Relaxed structures: In0.8125Al0.1875P/In0.4375Ga0.5625As on In0.8125Al0.1875P(001)

Each layer is strained to the substrate's lattice, and an alloy is one quasirandom cell.

Bulk In0.4375Ga0.5625As, strained in its (001) plane (16 As, 9 Ga and 7 In atoms), relaxed in r2SCAN+rVV10:
32
Lattice="8.2109 0 0 0 8.2109 0 0 0 11.7503" pbc="T T T"
Ga 4.143 4.138 0.799
In 8.173 4.144 0.782
Ga 4.146 8.171 0.806
In 8.177 8.171 0.781
As 2.153 4.21 2.204
As 2.143 8.104 2.228
As 6.072 -0.001 2.34
As 6.055 4.104 2.318
In 2.1 2.066 3.697
Ga 6.103 2.067 3.713
Ga 2.106 6.142 3.686
Ga 6.111 6.143 3.7
As 0.003 6.074 5.006
As 8.105 2.146 5.115
As 4.108 6.157 5.138
As 4.207 2.048 5.248
Ga 8.169 4.147 6.538
Ga 4.133 4.138 6.558
Ga 4.143 8.173 6.566
In 8.175 8.18 6.559
As 2.055 4.107 7.872
As 2.161 0.003 7.964
As 6.14 4.212 7.99
As 6.05 8.11 8.081
In 2.121 2.078 9.521
In 6.099 2.076 9.526
In 2.112 6.136 9.516
Ga 6.1 6.14 9.52
As 8.107 6.157 10.892
As 0.007 2.053 11.011
As 4.212 6.142 11.104
As 4.11 2.06 11.225

A superlattice of the two layers (5 Al, 24 As, 14 Ga, 29 In and 24 P atoms), relaxed in r2SCAN:
96
Lattice="8.2109 0 0 0 8.2109 0 0 0 35.0208" pbc="T T T"
Al 4.142 4.145 0.745
In 8.171 4.146 0.685
In 4.139 8.168 0.741
In 8.164 8.164 0.741
P 2.142 4.112 2.033
P 6.066 4.233 2.166
P 2.055 8.208 2.17
P 6.14 8.091 2.302
In 2.088 2.095 3.591
In 6.124 2.092 3.599
In 2.084 6.118 3.605
Al 6.125 6.122 3.64
P 0.003 2.06 5.028
P 8.116 6.14 4.956
P 4.103 2.156 5.141
P 4.198 6.051 5.068
Al 4.118 4.118 6.488
In 8.196 4.118 6.491
In 4.117 8.193 6.49
In 8.195 8.189 6.488
P 2.155 4.115 7.852
P 6.053 4.104 7.875
P 6.148 0 7.998
P 2.059 8.204 7.974
In 2.087 2.095 9.427
In 6.125 2.094 9.431
In 2.086 6.118 9.422
In 6.123 6.116 9.427
P 8.203 2.074 10.889
P -0.001 6.135 10.865
P 4.115 2.161 10.99
P 4.103 6.049 10.967
In 4.118 8.198 12.343
Al 4.117 4.119 12.361
In 8.193 4.119 12.399
In 8.189 8.196 12.353
P 2.175 4.103 13.729
P 2.062 0.005 13.802
P 6.029 4.199 13.802
P 6.138 8.117 13.875
In 6.101 2.068 15.246
Al 6.107 6.143 15.211
In 2.121 2.071 15.261
In 2.116 6.142 15.251
P 8.095 6.133 16.509
P 0.001 2.07 16.641
P 4.234 6.166 16.721
P 4.118 2.045 16.851
In 8.172 8.168 18.035
Ga 4.15 4.142 18.06
In 8.172 4.143 18.08
Ga 4.151 8.174 18.104
As 2.163 4.212 19.482
As 2.134 8.106 19.504
As 6.083 0.001 19.625
As 6.049 4.107 19.605
In 2.097 2.067 20.977
Ga 6.103 2.069 20.999
Ga 2.106 6.145 20.969
Ga 6.111 6.145 20.987
As 0.004 6.077 22.297
As 8.105 2.146 22.405
As 4.107 6.16 22.429
As 4.203 2.047 22.535
Ga 8.17 4.148 23.829
Ga 4.131 4.138 23.853
Ga 4.14 8.175 23.863
In 8.177 8.181 23.858
As 2.053 4.109 25.173
As 2.162 0.003 25.268
As 6.141 4.212 25.288
As 6.048 8.111 25.381
In 2.123 2.082 26.827
In 6.104 2.078 26.831
In 2.109 6.135 26.824
Ga 6.101 6.14 26.824
As 8.106 6.165 28.207
As 0.009 2.042 28.323
As 4.211 6.134 28.414
As 4.113 2.069 28.532
In 8.176 4.14 29.834
Ga 4.145 4.136 29.881
Ga 4.143 8.174 29.852
In 8.176 8.171 29.868
As 2.14 4.207 31.28
As 2.164 8.108 31.298
As 6.046 0 31.407
As 6.076 4.103 31.39
In 2.108 2.062 32.783
Ga 6.099 2.063 32.79
Ga 2.112 6.147 32.761
Ga 6.105 6.147 32.773
As 0.003 6.172 34.063
As 8.103 2.033 34.185
As 4.108 6.06 34.22
As 4.213 2.149 34.343
